Relaxed structures: K2MgGeSe4

Films of K2MgGeSe4 were cut with (001) or (100) faces. Each has the bulk's composition, and bare surfaces. Indices refer to the conventional cell of the ordered crystal (I-42m). The in-plane lattice was held at the bulk's, and all atoms relaxed.

K2MgGeSe4 (I-42m), relaxed in HSE06 (VASP):
{"group": "I-42m", "cell": {"a": 8.116, "c": 6.691}, "sites": [["Ge", "2b", 0, 0, 0.5], ["K", "4c", 0, 0.5, 0], ["Mg", "2a", 0, 0, 0], ["Se", "8i", 0.1607, 0.1607, 0.7235]]}

K2MgGeSe4 (I-42m), relaxed in PBEsol (GPAW):
{"group": "I-42m", "cell": {"a": 7.936, "c": 6.643}, "sites": [["Ge", "2b", 0, 0, 0.5], ["K", "4c", 0, 0.5, 0], ["Mg", "2a", 0, 0, 0], ["Se", "8i", 0.1663, 0.1663, 0.7246]]}

The (001) surface of K2MgGeSe4 (I-42m), 10.0 Å film, relaxed in HSE06 (VASP):
24
Lattice="8.1167 0 0 0 8.1167 0 0 0 22.6312" pbc="T T F"
Se 6.75 1.366 6.591
Se 1.366 6.75 6.591
K 4.058 0 7.629
K 0 4.058 7.629
Ge 0 0 7.898
Mg 4.058 4.058 8.354
Se 1.325 1.325 9.454
Se 6.792 6.792 9.454
Se 5.405 2.712 9.837
Se 2.712 5.405 9.837
Mg 0 0 11.316
K 4.058 0 11.316
K 0 4.058 11.316
Ge 4.058 4.058 11.316
Se 2.712 2.712 12.795
Se 5.405 5.405 12.795
Se 6.792 1.325 13.177
Se 1.325 6.792 13.177
Mg 4.058 4.058 14.278
Ge 0 0 14.733
K 4.058 0 15.002
K 0 4.058 15.002
Se 1.366 1.366 16.04
Se 6.75 6.75 16.04

The (001) surface of K2MgGeSe4 (I-42m), 10.0 Å film, relaxed in PBEsol (GPAW):
24
Lattice="7.9357 0 0 0 7.9357 0 0 0 22.6312" pbc="T T F"
Se 6.571 1.365 6.608
Se 1.365 6.571 6.608
K 3.968 0 7.736
K 0 3.968 7.736
Ge 0 0 7.934
Mg 3.968 3.968 8.321
Se 1.341 1.341 9.481
Se 6.595 6.595 9.481
Se 5.329 2.606 9.807
Se 2.606 5.329 9.807
Mg 0 0 11.316
K 3.968 0 11.316
K 0 3.968 11.316
Ge 3.968 3.968 11.316
Se 2.606 2.606 12.824
Se 5.329 5.329 12.824
Se 6.595 1.341 13.15
Se 1.341 6.595 13.15
Mg 3.968 3.968 14.31
Ge 0 0 14.697
K 3.968 0 14.895
K 0 3.968 14.895
Se 1.365 1.365 16.023
Se 6.571 6.571 16.023

The (001) surface of K2MgGeSe4 (I-42m), 10.0 Å film, relaxed in r2SCAN (VASP):
24
Lattice="8.0672 0 0 0 8.0672 0 0 0 22.6312" pbc="T T F"
Se 6.706 1.361 6.587
Se 1.361 6.706 6.587
K 4.034 0 7.697
K 0 4.034 7.697
Ge 0 0 7.907
Mg 4.034 4.034 8.339
Se 1.331 1.331 9.469
Se 6.736 6.736 9.469
Se 5.387 2.68 9.819
Se 2.68 5.387 9.819
Mg 0 0 11.316
K 4.034 0 11.316
K 0 4.034 11.316
Ge 4.034 4.034 11.316
Se 2.68 2.68 12.812
Se 5.387 5.387 12.812
Se 6.736 1.331 13.163
Se 1.331 6.736 13.163
Mg 4.034 4.034 14.292
Ge 0 0 14.725
K 4.034 0 14.934
K 0 4.034 14.934
Se 1.361 1.361 16.044
Se 6.706 6.706 16.044

The (100) surface of K2MgGeSe4 (I-42m), 11.9 Å film, relaxed in HSE06 (VASP):
24
Lattice="8.1167 0 0 0 6.6911 0 0 0 23.5869" pbc="T T F"
Se 2.696 1.48 6.415
Se 5.421 5.211 6.415
Mg 4.058 3.346 7.619
Ge 4.058 0 7.657
K 0 3.346 7.838
K 0 0 7.865
Se 5.367 1.513 8.969
Se 2.75 5.178 8.969
Se 1.313 1.848 10.501
Se 6.804 4.843 10.501
Mg 0 0 11.793
K 4.058 0 11.793
Ge 0 3.346 11.793
K 4.058 3.346 11.793
Se 6.804 1.848 13.086
Se 1.313 4.843 13.086
Se 2.75 1.513 14.618
Se 5.367 5.178 14.618
K 0 0 15.722
K 0 3.346 15.749
Ge 4.058 0 15.93
Mg 4.058 3.346 15.968
Se 5.421 1.48 17.172
Se 2.696 5.211 17.172

The (100) surface of K2MgGeSe4 (I-42m), 11.9 Å film, relaxed in PBEsol (GPAW):
24
Lattice="7.9357 0 0 0 6.6433 0 0 0 23.5869" pbc="T T F"
Se 2.622 1.481 6.5
Se 5.314 5.162 6.5
Ge 3.968 0 7.776
Mg 3.968 3.322 7.755
K 0 0 7.925
K 0 3.322 7.878
Se 5.298 1.505 9.101
Se 2.637 5.138 9.101
Se 1.323 1.829 10.478
Se 6.612 4.814 10.478
Mg 0 0 11.793
K 3.968 0 11.793
Ge 0 3.322 11.793
K 3.968 3.322 11.793
Se 6.612 1.829 13.109
Se 1.323 4.814 13.109
Se 2.637 1.505 14.486
Se 5.298 5.138 14.486
K 0 0 15.662
K 0 3.322 15.708
Ge 3.968 0 15.811
Mg 3.968 3.322 15.832
Se 5.314 1.481 17.086
Se 2.622 5.162 17.086

The (100) surface of K2MgGeSe4 (I-42m), 11.9 Å film, relaxed in r2SCAN (VASP):
24
Lattice="8.0672 0 0 0 6.6695 0 0 0 23.5869" pbc="T T F"
Se 2.672 1.478 6.433
Se 5.396 5.191 6.433
Mg 4.034 3.335 7.649
Ge 4.034 0 7.687
K 0 3.335 7.834
K 0 0 7.894
Se 5.347 1.517 9.005
Se 2.72 5.153 9.005
Se 1.317 1.836 10.493
Se 6.75 4.833 10.493
Mg 0 0 11.793
K 4.034 0 11.793
Ge 0 3.335 11.793
K 4.034 3.335 11.793
Se 6.75 1.836 13.094
Se 1.317 4.833 13.094
Se 2.72 1.517 14.582
Se 5.347 5.153 14.582
K 0 0 15.693
K 0 3.335 15.753
Ge 4.034 0 15.9
Mg 4.034 3.335 15.938
Se 5.396 1.478 17.154
Se 2.672 5.191 17.154
